Relaxed structures from a DFT study of In on Al's site at the threading mixed (a+c) dislocation in AlN (P63mc)

They can include metastable forms and reference structures, such as a clean host or a free molecule. Learned potentials proposed many of the starting structures, and made any amorphous part.

The defect in the dipole's cell (Al335InN336), relaxed in r2SCAN:
672
Lattice="18.421 -18.8895 1.8583 18.7425 18.8895 -2.6399 0 0 9.9566" pbc="T T T"
N 13.578 11.752 -1.67
N 22.894 11.659 -1.552
N 16.722 11.733 -1.466
Al 27.486 7.24 -1.419
N 19.835 11.697 -1.428
N 15.341 14.492 -1.357
Al 25.937 9.858 -1.277
N 21.557 14.378 -1.285
N 18.476 14.418 -1.25
Al 26.063 4.589 -1.054
Al 24.432 7.214 -1.087
Al 13.515 9.918 -1.124
Al 15.117 7.193 -0.988
Al 22.874 9.875 -1.005
Al 24.46 12.523 -1.025
N 20.383 17.098 -0.981
N 17.3 17.151 -0.974
Al 18.262 7.211 -0.881
Al 21.366 7.204 -0.912
Al 16.663 9.913 -0.933
Al 19.789 9.895 -0.892
Al 15.162 12.646 -0.921
Al 27.889 2.051 -0.778
Al 16.835 4.511 -0.792
Al 19.956 4.518 -0.767
Al 23.03 4.527 -0.844
Al 18.308 12.599 -0.793
Al 21.407 12.571 -0.826
Al 34.492 0.981 -0.653
Al 31.422 1.255 -0.671
Al 24.832 1.87 -0.675
Al 18.678 1.818 -0.574
Al 21.762 1.823 -0.6
Al 16.964 15.329 -0.602
Al 20.07 15.284 -0.58
Al 29.566 -0.418 -0.541
Al 23.574 -0.872 -0.379
Al 26.62 -0.748 -0.391
N 31.868 4.673 -0.321
Al 18.896 18.008 -0.281
Al 25.416 -3.561 -0.104
Al 9.438 0.45 -0.07
Al 33.414 3.707 -0.106
In 28.693 -3.369 0.041
N 7.097 4.414 -0.01
N 30.66 -4.357 0.087
Al 6.548 0.776 0.054
Al 3.491 0.865 0.059
Al 27.172 -6.256 0.2
Al 13.179 -3.685 0.234
N 28.972 4.649 0.312
N 8.84 7.101 0.315
Al 5.43 3.536 0.389
N 10.377 4.269 0.489
N 27.436 7.255 0.461
N 10.413 9.918 0.479
Al 30.412 -6.181 0.621
N 8.717 -4.668 0.628
Al 8.62 3.432 0.607
N 25.897 9.884 0.608
Al 11.769 -6.375 0.705
Al 30.54 3.879 0.706
Al 7.198 6.207 0.708
N 11.968 7.114 0.669
N 7.172 -7.274 0.785
N 26.049 4.562 0.827
N 24.412 7.214 0.8
N 13.53 9.933 0.791
N 32.632 -1.607 0.901
Al 29.014 6.406 0.874
N 15.13 7.186 0.924
N 22.85 9.89 0.887
N 24.411 12.561 0.862
Al 10.257 -9.02 0.969
Al 10.272 -3.878 0.995
N 13.678 4.408 0.972
N 23.042 4.51 1.048
N 18.27 7.206 1.023
N 21.364 7.202 0.983
Al 27.471 9.01 1.033
N 16.668 9.92 0.974
N 19.78 9.904 1.008
N 15.164 12.664 0.988
Al 32.25 -3.448 1.104
N 27.941 1.953 1.107
N 16.855 4.491 1.116
N 19.973 4.505 1.133
Al 10.365 6.122 1.055
N 18.29 12.619 1.109
N 21.373 12.597 1.07
Al 8.744 -6.416 1.197
N 5.819 -4.575 1.161
N 31.431 1.362 1.223
N 24.87 1.826 1.225
Al 11.942 8.969 1.218
N 29.547 -0.554 1.335
N 34.498 1.026 1.251
N 12.5 1.609 1.333
N 15.605 1.76 1.319
N 18.701 1.799 1.328
N 21.789 1.803 1.3
Al 25.98 6.35 1.3
N 20.018 15.319 1.32
N 16.917 15.356 1.302
Al 27.617 3.746 1.38
Al 13.558 6.254 1.43
Al 24.408 8.987 1.365
Al 13.533 11.771 1.393
N 7.79 -1.97 1.496
N 20.523 -0.908 1.536
N 23.606 -0.898 1.521
N 26.678 -0.843 1.511
Al 12.16 3.437 1.547
Al 22.927 6.308 1.541
Al 15.084 9.014 1.475
Al 22.91 11.653 1.537
N 4.72 -1.836 1.601
N 11.318 -1.334 1.633
N 14.352 -0.998 1.637
N 17.439 -0.92 1.572
Al 34.255 -0.809 1.596
Al 24.612 3.636 1.638
Al 16.717 6.31 1.605
Al 19.84 6.31 1.637
Al 18.225 9.01 1.588
Al 21.333 8.99 1.553
Al 16.7 11.722 1.605
N 18.849 18.049 1.617
N 22.323 -14.389 1.711
N 19.206 -14.34 1.722
Al 7.38 -3.751 1.724
N 22.347 -3.616 1.742
Al 31.311 -0.532 1.741
Al 15.322 3.579 1.724
Al 19.83 11.686 1.651
Al 15.274 14.453 1.702
N 19.245 -3.615 1.759
N 25.495 -3.592 1.811
N 9.412 0.482 1.792
Al 18.451 3.611 1.78
Al 21.548 3.612 1.753
N 33.387 3.779 1.763
Al 18.445 14.391 1.824
Al 21.541 14.356 1.798
Al 18.836 -17.982 1.939
N 16.153 -14.27 1.875
N 20.934 -11.687 1.873
N 24.082 -11.737 1.937
N 22.553 -9.019 1.941
N 20.943 -6.317 1.881
N 24.071 -6.32 1.923
N 16.175 -3.636 1.866
N 6.557 0.816 1.944
Al 23.372 0.921 1.94
Al 26.477 1 1.878
Al 29.585 1.388 1.906
N 17.837 -11.645 1.968
N 19.433 -8.992 1.96
N 17.845 -6.31 1.963
Al 4.39 -3.645 1.976
Al 14.127 0.831 2.014
N 3.509 0.895 1.958
Al 17.197 0.896 1.995
Al 20.282 0.906 1.978
Al 33.04 1.995 2.019
N 16.345 -8.981 2.128
N 25.699 -9.029 2.07
N 27.225 -6.262 2.114
N 13.153 -3.761 2.1
Al 17.276 17.117 2.099
Al 20.356 17.071 2.095
Al 20.73 -15.299 2.211
N 14.769 -11.61 2.238
N 14.781 -6.343 2.183
N 28.737 -3.494 2.202
Al 19.018 -1.803 2.213
Al 22.102 -1.798 2.189
Al 25.197 -1.761 2.199
Al 11.171 0.52 2.179
Al 17.662 -15.26 2.287
Al 15.947 -1.827 2.285
Al 28.303 -1.625 2.254
Al 9.484 -1.489 2.333
Al 6.339 -1.02 2.277
Al 3.236 -0.926 2.331
N 5.452 3.572 2.297
Al 19.375 -12.582 2.448
Al 22.475 -12.618 2.427
N 13.269 -8.975 2.443
Al 20.817 -4.506 2.382
Al 23.942 -4.495 2.407
Al 12.899 -1.971 2.396
Al 20.986 -9.903 2.514
Al 19.408 -7.2 2.527
Al 22.511 -7.21 2.501
N 30.424 -6.158 2.526
Al 17.742 -4.507 2.456
N 8.634 3.435 2.497
N 30.412 3.708 2.476
Al 16.32 -12.537 2.634
Al 17.903 -9.88 2.616
Al 24.107 -9.931 2.565
Al 25.65 -7.196 2.613
N 11.717 -6.345 2.583
Al 27.129 -4.424 2.596
N 7.227 6.226 2.618
N 11.726 -11.598 2.656
Al 16.347 -7.204 2.691
Al 14.72 -4.554 2.653
Al 8.189 1.591 2.651
Al 5.107 1.741 2.655
Al 2.024 1.8 2.655
Al 27.25 -9.946 2.766
N 10.145 -3.663 2.766
Al 31.959 4.604 2.789
N 28.958 6.367 2.754
Al 14.842 -9.857 2.873
N 10.207 -8.996 2.85
Al 28.807 -7.124 2.893
N 27.424 8.984 2.916
Al 13.295 -12.486 3.025
Al 13.298 -7.21 3.006
N 32.185 -3.439 2.992
N 10.42 6.125 2.978
N 8.689 -6.363 3.076
Al 11.705 -4.556 3.1
Al 30.441 -4.299 3.108
Al 7.1 4.375 3.052
N 11.975 8.961 3.135
N 27.519 3.676 3.243
N 25.928 6.318 3.186
Al 11.79 -9.855 3.257
N 13.585 6.241 3.34
N 24.371 8.971 3.254
N 13.552 11.788 3.308
Al 10.264 -7.249 3.445
N 12.142 3.447 3.44
Al 29.087 4.623 3.426
N 22.887 6.285 3.435
Al 8.81 7.09 3.376
N 15.099 9.015 3.385
N 21.313 8.984 3.448
N 22.893 11.659 3.426
N 34.218 -0.768 3.489
N 24.547 3.599 3.528
N 16.713 6.298 3.51
N 19.816 6.294 3.537
N 18.223 9.01 3.491
Al 10.385 9.915 3.545
N 16.711 11.741 3.514
N 7.281 -3.666 3.59
N 31.283 -0.531 3.614
N 15.3 3.559 3.63
Al 10.422 4.296 3.575
Al 27.486 7.239 3.559
N 19.832 11.698 3.55
N 15.301 14.503 3.617
Al 8.835 -4.626 3.746
N 18.417 3.587 3.683
N 21.5 3.582 3.652
Al 11.95 7.125 3.729
Al 25.937 9.858 3.702
N 18.466 14.42 3.728
N 21.554 14.378 3.693
N 18.851 -17.95 3.84
N 23.321 0.884 3.84
N 26.421 0.967 3.775
N 29.536 1.338 3.792
Al 13.505 9.938 3.846
Al 7.219 -7.257 3.883
N 4.322 -3.6 3.868
N 14.1 0.797 3.909
N 17.161 0.863 3.894
N 20.237 0.873 3.879
N 33.027 2.049 3.898
Al 26.064 4.586 3.924
Al 24.432 7.213 3.891
Al 32.624 -1.656 3.967
Al 13.656 4.45 4.033
Al 15.114 7.199 3.989
Al 16.659 9.918 4.044
Al 22.874 9.875 3.973
Al 24.46 12.523 3.953
N 20.38 17.098 3.997
N 17.293 17.155 4.003
N 20.747 -15.271 4.113
N 18.975 -1.837 4.111
N 22.059 -1.832 4.089
N 25.152 -1.795 4.096
N 28.234 -1.651 4.133
N 11.152 0.551 4.054
Al 23.032 4.525 4.133
Al 18.26 7.213 4.097
Al 21.366 7.204 4.066
Al 19.788 9.896 4.086
Al 15.146 12.657 4.056
N 17.667 -15.229 4.182
N 15.905 -1.865 4.181
N 9.427 -1.384 4.235
N 6.281 -0.966 4.179
N 3.181 -0.88 4.231
Al 27.889 2.039 4.203
Al 16.835 4.512 4.186
Al 19.956 4.519 4.211
Al 18.303 12.601 4.185
Al 21.405 12.571 4.152
N 19.374 -12.562 4.345
N 22.487 -12.595 4.33
Al 5.831 -4.598 4.259
N 17.699 -4.536 4.349
N 20.784 -4.53 4.281
N 23.914 -4.519 4.311
N 12.879 -2.025 4.275
Al 34.486 0.979 4.324
Al 31.407 1.245 4.295
Al 24.837 1.861 4.301
N 20.981 -9.895 4.414
N 19.383 -7.209 4.423
N 22.502 -7.218 4.405
Al 12.501 1.674 4.404
Al 15.589 1.79 4.393
Al 18.679 1.818 4.404
Al 21.764 1.822 4.378
Al 16.952 15.334 4.371
Al 20.065 15.284 4.397
N 16.303 -12.514 4.52
N 17.882 -9.873 4.509
N 24.119 -9.925 4.472
N 25.659 -7.21 4.524
N 14.658 -4.589 4.537
N 27.097 -4.451 4.499
Al 29.566 -0.464 4.467
N 8.138 1.654 4.542
Al 17.366 -17.042 4.564
N 16.304 -7.217 4.58
Al 7.738 -2.045 4.595
Al 17.421 -0.896 4.65
Al 20.5 -0.889 4.614
Al 23.578 -0.874 4.6
Al 26.631 -0.778 4.592
N 1.98 1.842 4.554
N 5.066 1.788 4.554
N 27.28 -9.953 4.683
Al 4.69 -1.869 4.678
Al 11.289 -1.214 4.729
Al 14.338 -0.955 4.713
N 31.874 4.679 4.655
Al 18.894 18.009 4.697
Al 19.243 -14.374 4.804
Al 22.344 -14.418 4.785
N 14.804 -9.862 4.759
N 28.839 -7.134 4.811
Al 19.231 -3.597 4.837
Al 22.321 -3.598 4.812
N 13.252 -12.502 4.903
N 13.242 -7.237 4.89
Al 25.439 -3.556 4.878
Al 9.438 0.45 4.908
Al 33.412 3.703 4.871
Al 16.211 -14.313 4.967
Al 20.948 -11.7 4.951
Al 24.076 -11.749 5.006
Al 19.444 -8.99 5.041
Al 22.547 -9.016 5.015
Al 17.851 -6.297 5.046
Al 20.934 -6.304 4.958
Al 24.05 -6.303 4.998
N 11.621 -4.636 4.968
N 30.399 -4.276 5.009
Al 16.174 -3.61 4.951
Al 6.548 0.776 5.032
Al 3.49 0.865 5.037
N 7.097 4.415 4.968
Al 17.872 -11.66 5.054
N 11.743 -9.877 5.139
Al 25.677 -9.027 5.136
Al 28.635 -3.453 5.107
Al 16.372 -8.98 5.216
Al 27.19 -6.252 5.183
Al 13.18 -3.685 5.212
Al 14.825 -11.632 5.331
N 10.206 -7.279 5.324
Al 14.802 -6.323 5.277
N 28.975 4.654 5.286
N 8.84 7.103 5.294
Al 5.43 3.536 5.367
N 27.436 7.257 5.439
Al 13.314 -8.986 5.537
N 10.377 4.269 5.467
N 10.416 9.925 5.463
Al 30.369 -6.121 5.556
N 8.717 -4.668 5.606
Al 8.62 3.432 5.585
N 11.968 7.115 5.647
N 25.897 9.884 5.586
Al 11.769 -6.375 5.683
Al 30.547 3.888 5.679
Al 7.198 6.208 5.687
Al 11.788 -11.625 5.754
N 7.171 -7.275 5.763
N 26.047 4.569 5.804
N 24.411 7.216 5.778
N 13.531 9.931 5.763
N 24.411 12.562 5.84
Al 10.257 -9.021 5.947
N 32.619 -1.582 5.876
Al 29.016 6.409 5.851
N 15.13 7.185 5.901
N 22.849 9.891 5.865
Al 10.272 -3.879 5.973
N 13.678 4.408 5.95
N 23.038 4.514 6.025
Al 10.365 6.123 6.033
N 18.269 7.206 6.001
N 21.363 7.203 5.961
Al 27.471 9.011 6.011
N 16.668 9.92 5.952
N 19.78 9.905 5.986
N 21.374 12.598 6.048
N 15.167 12.668 5.969
N 5.818 -4.575 6.14
Al 32.217 -3.41 6.06
N 27.938 1.971 6.086
N 16.854 4.491 6.093
N 19.972 4.506 6.111
N 18.291 12.62 6.087
Al 8.744 -6.416 6.175
N 34.497 1.031 6.23
N 31.436 1.394 6.19
N 24.859 1.839 6.198
Al 11.943 8.969 6.195
N 29.549 -0.482 6.326
N 12.5 1.609 6.311
N 15.605 1.76 6.297
N 18.699 1.8 6.306
N 21.784 1.805 6.278
Al 25.98 6.354 6.278
Al 24.408 8.989 6.344
N 20.022 15.32 6.297
N 16.931 15.359 6.276
Al 27.618 3.76 6.354
Al 13.558 6.254 6.408
Al 13.548 11.752 6.37
N 17.323 -16.998 6.462
N 7.79 -1.97 6.474
N 20.517 -0.907 6.514
N 23.591 -0.892 6.498
N 26.624 -0.796 6.469
Al 12.16 3.437 6.526
Al 22.926 6.31 6.519
Al 15.086 9.01 6.452
Al 21.333 8.991 6.531
Al 22.91 11.654 6.515
N 4.719 -1.836 6.579
N 11.318 -1.333 6.611
N 14.351 -0.998 6.615
N 17.436 -0.92 6.55
Al 34.251 -0.803 6.575
Al 24.609 3.645 6.614
Al 16.717 6.309 6.583
Al 19.839 6.311 6.615
Al 18.226 9.009 6.566
Al 16.705 11.72 6.583
Al 19.832 11.686 6.63
N 18.852 18.05 6.595
N 22.322 -14.389 6.69
N 19.205 -14.341 6.701
Al 7.38 -3.751 6.702
N 19.241 -3.615 6.736
N 22.333 -3.616 6.716
Al 31.307 -0.498 6.723
Al 15.321 3.579 6.702
Al 21.546 3.614 6.731
N 33.388 3.786 6.742
Al 15.307 14.454 6.686
N 16.174 -3.636 6.844
N 25.44 -3.577 6.776
N 9.411 0.482 6.771
Al 18.45 3.612 6.758
Al 18.453 14.392 6.803
Al 21.543 14.356 6.776
Al 18.834 -17.982 6.917
N 16.152 -14.272 6.853
N 20.934 -11.687 6.852
N 24.082 -11.737 6.915
N 17.836 -11.646 6.946
N 19.433 -8.993 6.938
N 22.552 -9.02 6.919
N 17.845 -6.31 6.941
N 20.941 -6.317 6.859
N 24.068 -6.318 6.905
N 6.556 0.816 6.922
N 3.508 0.895 6.936
Al 23.368 0.926 6.916
Al 26.463 1.026 6.851
Al 29.596 1.434 6.89
N 25.698 -9.029 7.047
Al 4.389 -3.645 6.954
N 28.576 -3.416 6.986
Al 14.126 0.831 6.992
Al 17.196 0.896 6.973
Al 20.279 0.907 6.956
Al 33.044 2.004 6.997
N 16.345 -8.981 7.106
N 27.223 -6.269 7.083
N 13.153 -3.76 7.079
Al 28.255 -1.567 7.115
Al 17.282 17.118 7.079
Al 20.359 17.071 7.073
Al 20.73 -15.299 7.189
N 14.77 -11.609 7.216
N 14.781 -6.343 7.161
Al 19.014 -1.803 7.191
Al 22.094 -1.797 7.165
Al 25.18 -1.748 7.175
Al 11.171 0.52 7.158
Al 17.661 -15.261 7.265
Al 15.946 -1.826 7.264
Al 9.484 -1.49 7.311
Al 6.338 -1.02 7.255
Al 3.235 -0.926 7.309
N 5.452 3.571 7.275
Al 19.374 -12.583 7.426
Al 22.475 -12.619 7.405
N 13.27 -8.974 7.421
Al 17.74 -4.508 7.434
Al 20.809 -4.507 7.36
Al 23.918 -4.492 7.386
Al 12.898 -1.971 7.374
N 30.409 3.715 7.447
Al 20.985 -9.903 7.493
Al 24.107 -9.931 7.542
Al 19.407 -7.201 7.505
Al 22.509 -7.211 7.479
N 30.44 -6.144 7.492
Al 27.069 -4.408 7.496
N 8.634 3.435 7.475
Al 16.319 -12.538 7.611
N 11.728 -11.596 7.634
Al 17.903 -9.88 7.595
Al 25.651 -7.197 7.592
N 11.717 -6.344 7.562
Al 14.719 -4.553 7.631
Al 8.189 1.591 7.63
Al 5.107 1.741 7.633
Al 2.024 1.799 7.633
N 7.227 6.226 7.596
Al 27.251 -9.943 7.744
Al 16.347 -7.204 7.669
N 10.145 -3.662 7.744
N 28.958 6.369 7.732
N 10.207 -8.995 7.828
Al 31.957 4.605 7.768
Al 14.842 -9.856 7.851
Al 28.805 -7.109 7.867
N 32.23 -3.422 7.949
N 27.424 8.985 7.894
Al 13.298 -12.483 8.003
Al 13.298 -7.21 7.985
Al 7.1 4.374 8.03
N 10.42 6.124 7.956
N 8.69 -6.362 8.054
Al 11.704 -4.556 8.078
N 11.978 8.959 8.112
Al 11.791 -9.854 8.235
Al 30.627 -4.38 8.163
N 27.519 3.686 8.219
N 25.927 6.321 8.164
N 24.371 8.972 8.232
N 13.586 6.24 8.319
Al 10.264 -7.248 8.423
N 12.142 3.447 8.418
Al 29.088 4.626 8.407
N 22.887 6.286 8.414
Al 8.81 7.089 8.354
N 15.106 9.005 8.363
N 21.314 8.984 8.427
N 34.223 -0.765 8.469
N 24.545 3.606 8.506
N 16.715 6.294 8.488
N 19.817 6.294 8.515
N 18.226 9.007 8.469
Al 10.386 9.915 8.519
N 7.282 -3.666 8.568
N 31.293 -0.518 8.597
N 15.3 3.559 8.609
N 21.5 3.582 8.63
Al 10.422 4.296 8.553
Al 8.835 -4.626 8.724
N 18.417 3.586 8.662
Al 11.95 7.123 8.707
N 18.85 -17.95 8.818
N 4.324 -3.6 8.846
N 23.32 0.888 8.819
N 26.411 0.993 8.753
N 29.562 1.389 8.787
Al 7.219 -7.257 8.861
N 14.1 0.797 8.887
N 17.16 0.863 8.873
N 20.236 0.874 8.857
N 33.035 2.054 8.879
Al 32.633 -1.646 8.955
N 28.202 -1.493 8.97
N 11.152 0.551 9.033
Al 13.656 4.449 9.012
N 20.747 -15.271 9.091
N 18.974 -1.836 9.09
N 22.056 -1.83 9.067
N 25.149 -1.787 9.081
N 17.667 -15.228 9.16
Al 5.832 -4.598 9.237
N 15.905 -1.865 9.16
N 9.427 -1.385 9.214
N 6.281 -0.966 9.158
N 3.182 -0.88 9.209
N 19.373 -12.562 9.323
N 22.487 -12.596 9.308
N 17.696 -4.536 9.328
N 20.777 -4.53 9.261
N 23.891 -4.518 9.294
N 12.879 -2.025 9.253
N 20.98 -9.896 9.393
N 24.116 -9.93 9.45
N 19.382 -7.209 9.401
N 22.498 -7.221 9.383
N 26.98 -4.513 9.393
Al 12.501 1.674 9.382
Al 15.589 1.79 9.372
Al 17.367 -17.04 9.542
N 16.303 -12.512 9.498
N 17.881 -9.872 9.487
N 25.651 -7.225 9.505
N 14.657 -4.589 9.515
N 8.139 1.654 9.52
N 1.981 1.842 9.532
N 5.066 1.788 9.533
N 16.304 -7.217 9.558
Al 7.738 -2.045 9.573
Al 17.421 -0.896 9.628
Al 20.498 -0.888 9.592
N 27.28 -9.953 9.661
N 14.803 -9.862 9.738
Al 4.691 -1.869 9.656
Al 11.289 -1.214 9.707
Al 14.338 -0.955 9.692
Al 19.244 -14.374 9.783
Al 22.343 -14.419 9.764
N 28.847 -7.118 9.79
Al 19.227 -3.597 9.816
Al 22.31 -3.597 9.794
Al 16.212 -14.31 9.946
N 13.252 -12.501 9.882
Al 20.948 -11.7 9.93
N 13.241 -7.237 9.869
Al 20.933 -6.305 9.936
N 11.62 -4.635 9.947
Al 16.173 -3.61 9.929
Al 24.075 -11.751 9.984
Al 17.872 -11.66 10.033
Al 19.443 -8.99 10.02
Al 22.546 -9.018 9.993
Al 17.85 -6.297 10.024
Al 24.047 -6.306 9.973
N 11.743 -9.876 10.117
Al 25.674 -9.034 10.116
Al 16.372 -8.98 10.195
Al 14.825 -11.631 10.31
N 10.206 -7.279 10.302
Al 14.802 -6.323 10.256
Al 13.314 -8.986 10.515
Al 11.788 -11.624 10.733
N 17.327 -16.997 11.44
